Relaxed crystal structures

AgBi2Se3Cl (P21/m), relaxed in r2SCAN+rVV10:
{"group": "P2_1/m", "cell": {"a": 8.025, "b": 4.105, "c": 11.145, "beta": 104.13}, "sites": [["Ag", "2e", 0.0488, 0.25, 0.4136], ["Bi", "2e", 0.1912, 0.25, 0.9329], ["Bi", "2e", 0.5334, 0.25, 0.3425], ["Se", "2e", 0.0458, 0.25, 0.151], ["Se", "2e", 0.2024, 0.25, 0.6649], ["Se", "2e", 0.69, 0.25, 0.5884], ["Cl", "2e", 0.5948, 0.25, 0.9021]]}

Bi2CuSe3Cl (P21/m), relaxed in r2SCAN+rVV10:
{"group": "P2_1/m", "cell": {"a": 8.158, "b": 4.094, "c": 10.973, "beta": 106.06}, "sites": [["Bi", "2e", 0.0256, 0.25, 0.3438], ["Bi", "2e", 0.6783, 0.25, 0.9328], ["Cu", "2e", 0.4122, 0.25, 0.4788], ["Se", "2e", 0.1882, 0.25, 0.5981], ["Se", "2e", 0.5565, 0.25, 0.1551], ["Se", "2e", 0.6827, 0.25, 0.6497], ["Cl", "2e", 0.0916, 0.25, 0.9019]]}

Bi2CuSe3Cl (C2/m), relaxed in r2SCAN+rVV10:
{"group": "C2/m", "cell": {"a": 13.531, "b": 4.046, "c": 14.932, "beta": 115.33}, "sites": [["Bi", "4i", 0.335, 0, 0.1274], ["Bi", "4i", 0.6945, 0, 0.3523], ["Cu", "4i", 0.9378, 0, 0.4071], ["Se", "4i", 0.3196, 0, 0.9207], ["Se", "4i", 0.3471, 0, 0.3258], ["Se", "4i", 0.1282, 0, 0.4546], ["Cl", "4i", 0.0215, 0, 0.1966]]}

Bi2CdO2Se2 (P42/nmc), relaxed in r2SCAN+rVV10:
{"group": "P4_2/nmc", "origin": 2, "cell": {"a": 3.932, "c": 18.638}, "sites": [["Bi", "4d", 0.25, 0.25, 0.0666], ["Cd", "2a", 0.75, 0.25, 0.75], ["O", "4c", 0.75, 0.25, 0.5008], ["Se", "4d", 0.25, 0.25, 0.3453]]}

Bi2CdO2Se2 (P-4m2), relaxed in r2SCAN+rVV10:
{"group": "P-4m2", "cell": {"a": 3.931, "c": 9.324}, "sites": [["Bi", "2g", 0, 0.5, 0.1333], ["Cd", "1d", 0, 0, 0.5], ["O", "1a", 0, 0, 0], ["O", "1b", 0.5, 0.5, 0], ["Se", "2g", 0, 0.5, 0.6905]]}

AgBi2Se3Cl (C2/m), relaxed in r2SCAN+rVV10:
{"group": "C2/m", "cell": {"a": 13.453, "b": 4.138, "c": 14.864, "beta": 114.39}, "sites": [["Ag", "2a", 0, 0, 0], ["Ag", "2d", 0, 0.5, 0.5], ["Bi", "4i", 0.3225, 0, 0.1328], ["Bi", "4i", 0.7073, 0, 0.3632], ["Se", "4i", 0.3349, 0, 0.9288], ["Se", "4i", 0.3353, 0, 0.3241], ["Se", "4i", 0.1212, 0, 0.4564], ["Cl", "4i", -0.0034, 0, 0.1809]]}
